Relaxed surfaces of Sc4Ti3O12 (P-1)

Miller indices refer to the conventional cell with roughly a = 5.9 Å, b = 6.1 Å, c = 12.2 Å, alpha = 99.4°, beta = 99.7°, gamma = 98.6°. A slab's termination, or an adsorbate's site, needn't be the most stable one. Unless it was free, the lattice is the bulk crystal's, which may come from another functional.

A (112) slab (96 O, 32 Sc and 24 Ti atoms), relaxed in r2SCAN:
152
Lattice="9.0253 0 0 -0.1796 15.9521 0 0 0 25.7641" pbc="T T F"
O 1.495 2.548 7.449
O 4.004 4.007 7.448
O 8.513 12.397 7.703
O 1.234 5.371 7.803
O 6.151 10.317 7.756
O 5.686 13.481 7.828
O 5.082 0.908 7.946
O 7.672 15.717 7.969
O 7.565 3.087 8.063
O 0.693 9.051 8.117
O 3.183 10.896 8.131
Ti 2.381 3.874 8.226
O 3.701 8.028 8.169
Sc 8.925 1.629 8.279
Sc 5.48 3.042 8.387
Ti 5.908 15.335 8.428
Ti 6.853 11.944 8.48
Sc 1.738 7.253 8.584
Ti 4.51 9.695 8.611
Sc 0.965 10.995 8.564
O 1.535 0.113 8.742
Sc 0.013 14.191 8.717
Sc 8.466 4.848 8.803
Sc 3.828 12.795 8.816
Sc 7.836 8.761 8.914
Ti 3.269 0.619 8.981
O 6.111 5.14 8.95
Ti 4.914 6.511 9.13
O 1.661 12.948 9.086
O 3.958 14.853 9.098
O 8.729 6.885 9.231
O 5.9 8.174 9.272
O 3.458 2.466 9.449
O 3.258 5.798 9.546
O 8.048 10.674 9.586
O 5.292 11.705 9.672
O 0.861 3.746 9.822
O 7.449 13.505 9.793
O 8.569 1.381 10.273
O 6.034 15.854 10.26
O 5.902 2.705 10.462
O 4.081 9.623 10.509
O 1.466 10.869 10.634
O 1.692 7.696 10.658
O 0.546 14.408 10.809
O 3.179 0.396 10.893
O 8.122 5.221 10.97
O 5.261 6.468 11.025
O 3.404 13.037 10.952
O 7.829 8.379 11.054
Ti 1.548 12.761 11.086
Ti 0.013 6.929 11.232
Sc 4.446 14.901 11.231
Sc 1.042 0.423 11.285
Ti 6.992 1.365 11.321
Sc 6.229 4.593 11.371
Sc 5.647 8.45 11.443
Sc 3.915 2.318 11.542
Ti 0.503 3.775 11.642
Sc 3.26 6.08 11.642
Sc 8.381 10.321 11.648
Ti 7.672 13.913 11.623
Ti 2.49 9.377 11.677
Sc 4.8 11.591 11.654
O 1.72 2.343 11.933
O 8.706 12.323 11.915
O 5.858 13.486 11.913
O 4.274 4.249 11.956
O 1.348 5.47 11.986
O 6.296 10.301 12.038
O 7.845 15.807 12.243
O 7.807 2.977 12.297
O 5.471 1.153 12.547
O 3.605 8.02 12.471
O 0.9 9.244 12.582
O 3.17 10.745 12.759
O 1.713 13.269 13.005
O 8.617 6.909 13.217
O 3.983 14.77 13.182
O 1.457 0.043 13.293
O 6.28 5.085 13.467
O 6.063 8.207 13.521
O 7.612 13.713 13.726
O 3.715 2.592 13.778
O 0.788 3.813 13.808
O 3.342 5.719 13.831
O 5.202 11.692 13.849
O 8.05 10.528 13.851
Sc 1.802 1.982 14.122
Ti 4.559 4.288 14.122
Ti 6.236 10.102 14.142
Sc 0.083 12.423 14.11
Sc 5.527 13.694 14.117
Ti 2.392 14.638 14.087
Sc 1.148 5.744 14.222
Sc 8.261 15.564 14.321
Sc 7.859 3.469 14.393
Ti 7.095 6.697 14.443
Ti 5.05 1.133 14.532
Sc 4.02 7.64 14.479
Sc 0.437 9.114 14.533
O 8.827 1.594 14.739
Ti 3.335 11.254 14.678
O 6.079 15.636 14.71
O 5.966 2.841 14.794
O 1.479 10.978 14.812
O 1.884 7.666 14.871
O 4.337 9.606 14.955
O 3.371 0.367 15.106
O 3.417 13.145 15.13
O 8.185 5.358 15.302
O 0.802 14.392 15.255
O 5.519 6.681 15.491
O 7.874 8.16 15.504
O 4.201 4.316 15.942
O 6.459 10.51 15.971
O 8.617 12.309 16.092
O 1.804 2.264 16.218
O 5.86 13.34 16.178
O 1.604 5.596 16.315
O 5.359 1.177 16.533
O 8.008 15.841 16.493
Ti 0.148 1.551 16.634
O 0.925 9.161 16.666
O 3.221 11.066 16.678
O 7.977 2.922 16.814
Ti 1.793 7.443 16.783
Sc 1.055 11.22 16.948
Sc 6.072 15.254 16.85
Sc 5.621 3.214 16.961
O 3.527 7.949 17.022
Sc 4.87 9.824 17.047
Sc 3.324 0.809 17.18
Sc 3.918 13.019 17.2
Ti 0.372 14.319 17.153
Ti 8 8.679 17.336
Ti 7.055 12.07 17.284
Sc 8.608 5.021 17.377
Ti 2.681 4.188 17.538
Sc 5.163 6.434 17.486
O 1.362 0.035 17.595
O 1.7 13.119 17.634
O 4.19 14.964 17.647
O 6.522 4.975 17.701
O -0.019 7.154 17.818
O 6.236 8.297 17.795
O 8.222 10.533 17.936
O 3.828 2.691 17.961
O 7.757 13.697 18.009
O 5.395 11.617 18.061
O 1.059 4.055 18.316
O 3.568 5.514 18.315

A (01-1) slab (48 O, 16 Sc and 12 Ti atoms), relaxed in r2SCAN:
76
Lattice="5.8741 0 0 -2.8812 12.2001 0 0 0 25.3728" pbc="T T F"
O 2.669 7.767 7.36
O -0.284 9.446 7.613
O 2.538 11.366 7.692
O -0.494 6.347 7.78
O 2.427 0.757 7.963
O 5.108 1.78 8.085
O 4.06 4.277 8.231
Sc 3.577 9.591 8.168
Ti 3.575 6.541 8.351
Sc 0.717 7.843 8.439
Ti 0.617 0.504 8.478
Ti 3.499 2.563 8.533
Sc 0.271 4.545 8.546
Sc 0.524 11.094 8.48
O 1.626 3.055 8.871
O 1.884 5.915 8.981
O -1.472 11.009 9.342
O -1.826 7.993 9.434
O 1.695 9.463 9.458
O 0.456 0.915 10.333
O 3.746 2.555 10.394
O 0.735 11.588 10.53
O 0.21 4.466 10.575
O 0.359 7.323 10.572
Sc 1.435 2.644 10.926
O 3.904 5.879 10.95
Sc 1.806 6.005 11.101
Ti -1.259 7.734 11.285
Ti 1.488 9.774 11.293
Sc -1.213 11.528 11.312
Ti 4.459 4.089 11.496
Sc 4.565 0.817 11.582
O 2.616 8.214 11.726
O -0.444 9.542 11.683
O 2.754 11.072 11.905
O 2.483 4.068 12.044
O 2.382 1.17 12.189
O -0.307 2.581 12.235
O 1.492 6.086 13.138
O -1.197 7.497 13.184
O 4.576 4.599 13.328
O 1.424 9.794 13.468
O 4.443 0.452 13.647
O -1.252 11.324 13.69
Sc 2.494 7.85 13.791
Ti 2.6 4.578 13.877
Ti 2.444 0.933 14.088
Sc -0.484 9.339 14.061
Ti 2.69 11.093 14.08
Sc -0.622 2.662 14.272
O 3.155 2.787 14.422
Sc -0.25 6.023 14.447
O 0.826 1.343 14.801
O 0.975 4.201 14.798
O 3.443 9.278 14.842
O 3.313 6.112 14.979
O 0.729 7.752 15.04
O 3.011 0.673 15.938
O 2.482 11.403 15.915
O -0.224 9.857 16.03
O 5.175 2.751 16.392
O -0.441 5.612 16.502
Sc 0.914 4.122 16.827
Ti 3.56 6.104 16.84
Sc 0.468 0.823 16.934
Ti 0.568 8.162 16.895
Sc -2.22 9.773 16.892
Ti 3.484 2.125 17.022
O 2.999 4.39 17.142
Sc 0.601 11.276 17.205
O 1.951 6.887 17.287
O -1.242 7.91 17.41
O 1.679 2.319 17.593
O 1.64 9.501 17.681
O -1.413 11.42 17.76
O 4.39 0.9 18.013

A (10-4) slab (96 O, 32 Sc and 24 Ti atoms), relaxed in r2SCAN:
152
Lattice="6.0274 0 0 0.5008 23.8535 0 0 0 25.3528" pbc="T T F"
O 1.839 1.561 7.49
O 5.325 13.831 7.505
O 4.87 3.465 7.635
O 2.306 5.193 7.693
O 1.955 14.981 7.71
O 5.433 17.024 7.696
O 2.151 12.238 7.837
O 5.191 0.162 7.908
O 2.36 8.169 7.931
O 2.137 18.684 7.918
O 4.792 6.635 8.003
O 5.607 20.143 7.967
Sc 1.101 3.423 8.177
O 3.709 10.238 8.234
Sc 0.921 6.747 8.346
Sc 3.797 1.624 8.436
Ti 3.999 4.864 8.441
Ti 1.038 13.582 8.429
Ti 4.644 15.427 8.394
Sc 4.183 18.62 8.385
Ti 4.089 8.443 8.521
Sc 1.556 10.269 8.481
Sc 4.147 12.255 8.474
Sc 1.391 16.762 8.483
Ti 0.904 0.359 8.644
Sc 4.888 22.159 8.593
Ti 1.313 20.248 8.666
O 6.056 8.787 8.831
O 0.985 22.1 8.839
O 6.005 11.749 9.012
O 3.274 23.647 9.002
O 3.412 16.701 9.193
O 3.327 20.648 9.198
O 2.886 3.281 9.285
O 0.242 4.872 9.336
O 6.127 15.3 9.439
O 0.422 1.99 9.482
O 3.825 14.01 9.536
O 1.342 6.865 10.281
O 4.065 5.275 10.424
O 3.878 8.427 10.383
O 4.6 18.73 10.361
O 1.017 19.925 10.415
O 1.618 10.284 10.516
O 1.459 13.322 10.532
O 1.263 17.321 10.619
O 4.794 22.202 10.604
O 4.192 1.385 10.673
O 3.847 11.687 10.813
O 1.236 23.763 10.771
Sc 0.347 8.508 10.939
Ti 6.125 5.289 11.112
Sc 6.049 11.87 11.078
Ti 3.744 20.465 11.077
Sc 3.321 23.722 11.112
Ti 3.289 13.607 11.249
Ti 5.972 1.636 11.32
Sc 3.343 3.413 11.259
Sc 3.285 17.211 11.255
Sc 0.627 21.819 11.307
Sc 0.606 15.281 11.418
Sc 3.079 6.724 11.474
Ti 3.245 9.947 11.483
Ti 6.157 18.475 11.545
O 2.664 15.299 11.648
O 5.5 3.454 11.66
O 1.822 4.927 11.846
O 5.204 13.776 11.828
O 2.618 21.74 11.949
O 1.905 1.912 11.971
O 5.467 6.902 12.021
O 5.276 9.886 12.019
O 5.165 16.835 11.957
O 2.063 8.477 12.236
O 2.919 19.084 12.207
O 5.325 20.294 12.191
O 5.611 1.187 13.146
O 0.44 11.794 13.117
O 3.706 23.83 13.162
O 3.255 10.384 13.334
O 3.063 13.368 13.332
O 3.365 3.436 13.396
O 0.598 18.358 13.381
O 6.413 22.385 13.404
O 3.326 6.495 13.525
O 0.681 15.344 13.507
O 5.866 4.972 13.704
O 3.03 16.817 13.693
Ti 2.374 1.795 13.808
Sc 1.897 4.99 13.934
Ti 5.285 10.324 13.87
Sc 5.451 13.547 13.879
Ti 2.559 18.635 14.033
Sc 2.377 22.305 14.046
Sc 5.245 3.06 14.098
Ti 5.241 6.664 14.104
Sc 5.188 16.858 14.094
Ti 2.406 14.982 14.24
Sc 5.71 20.402 14.241
Sc 2.482 8.401 14.275
Ti 5.287 23.659 14.276
Sc 2.156 11.763 14.413
O 4.683 8.584 14.54
O 1.768 20.362 14.581
O 1.24 2.95 14.734
O 4.338 18.886 14.68
O 4.237 21.923 14.749
O 1.044 6.948 14.821
O 0.885 9.987 14.836
O 1.486 0.346 14.938
O 4.466 14.995 14.929
O 3.93 1.541 14.992
O 4.653 11.844 14.97
O 1.161 13.406 15.072
O 4.706 6.261 15.816
O 2.404 4.97 15.914
O 2.081 18.281 15.87
O 2.261 15.399 16.017
O 5.644 16.989 16.068
O 5.119 3.57 16.16
O 5.704 23.477 16.154
O 2.525 8.522 16.341
O 5.757 20.477 16.35
O 2.474 11.484 16.522
O 2.019 22.024 16.514
Ti 1.19 0.023 16.687
Ti 1.599 19.912 16.709
Ti 4.442 11.828 16.832
Sc 4.143 21.965 16.759
Sc 1.112 3.509 16.869
Ti 1.465 6.689 16.924
Sc 4.383 8.016 16.879
Sc 0.947 10.002 16.872
Ti 4.531 15.407 16.912
Sc 4.734 18.647 16.917
Sc 4.348 1.651 16.968
Ti 3.886 4.844 16.959
Sc 1.582 13.524 17.007
O 4.822 10.033 17.119
Sc 1.402 16.847 17.176
O 3.739 13.636 17.35
O 2.924 0.128 17.386
O 0.366 1.587 17.435
O 6.17 12.102 17.422
O 3.34 20.109 17.445
O 0.352 8.033 17.516
O 0.548 5.29 17.643
O 3.097 3.247 17.657
O 6.224 15.077 17.66
O 3.661 16.806 17.718
O 3.205 6.44 17.848
O 0.664 18.71 17.863

A (010) slab (48 O, 16 Sc and 12 Ti atoms), relaxed in r2SCAN:
76
Lattice="5.8741 0 0 2.0889 11.8846 0 0 0 27.1322" pbc="T T F"
O 5.09 9.244 7.313
O 7.668 10.227 7.921
Ti 3.523 9.595 8.051
O 1.315 1.871 8.161
O 2.836 7.901 8.299
Sc 6.583 8.447 8.417
O 4.315 0.875 8.722
O 5.3 6.664 8.747
Ti 5.668 2.08 9.006
O 2.758 5.13 9.519
O 3.806 10.772 9.486
Sc 2.448 0.927 9.564
Ti 3.663 6.717 9.601
Sc 7.435 11.186 9.838
O 5.469 3.617 10
Sc 6.504 5.443 10.033
O 6.335 9.497 10.121
O 1.458 7.242 10.305
O 0.408 1.099 10.453
O 2.622 2.358 11.013
O 3.687 8.201 10.99
O 4.706 5.844 11.137
O 5.663 11.848 11.193
Sc 3.564 4.124 11.274
Sc 4.646 9.985 11.311
Ti 1.681 8.492 11.584
O 2.355 10.361 11.713
O 1.471 4.657 11.8
Sc 0.756 2.67 11.928
O 4.662 2.581 12.482
O 5.909 8.574 12.501
Ti 3.466 1.113 12.658
Sc 4.414 7.056 12.724
O 2.309 7.097 12.869
O 1.581 1.154 13.11
O 4.399 10.527 13.3
O 3.494 4.699 13.431
Ti 1.666 5.484 13.56
Ti 2.681 11.099 13.572
O 6.727 11.883 13.701
O 5.822 6.056 13.832
O 0.677 3.544 14.023
O 2.038 9.485 14.263
Sc 5.807 9.526 14.408
Ti 4.667 3.585 14.474
O 4.312 8.008 14.631
O 3.47 2.117 14.65
Sc 1.502 2.027 15.204
O 0.787 0.04 15.332
O 1.992 6.221 15.419
Ti 2.665 8.09 15.548
Sc 5.575 6.597 15.821
Sc 4.568 0.573 15.858
O 4.558 4.734 15.939
O 5.515 10.738 15.995
O 5.511 2.339 16.119
O 6.534 8.381 16.143
O 1.85 3.598 16.679
O 2.889 9.34 16.827
O 3.886 7.086 17.011
O 2.663 1.08 17.132
Sc 3.717 11.14 17.1
Sc 2.786 5.396 17.294
Ti 6.558 9.865 17.531
Sc 5.684 3.771 17.568
O 6.415 5.81 17.646
O 7.464 11.452 17.613
Ti 2.464 2.618 18.126
O 3.817 3.823 18.41
O 4.921 9.919 18.385
Sc 3.638 8.135 18.715
O 7.385 8.681 18.833
O 0.943 2.826 18.972
Ti 6.698 6.987 19.081
O 2.554 6.355 19.211
O 5.131 7.338 19.819
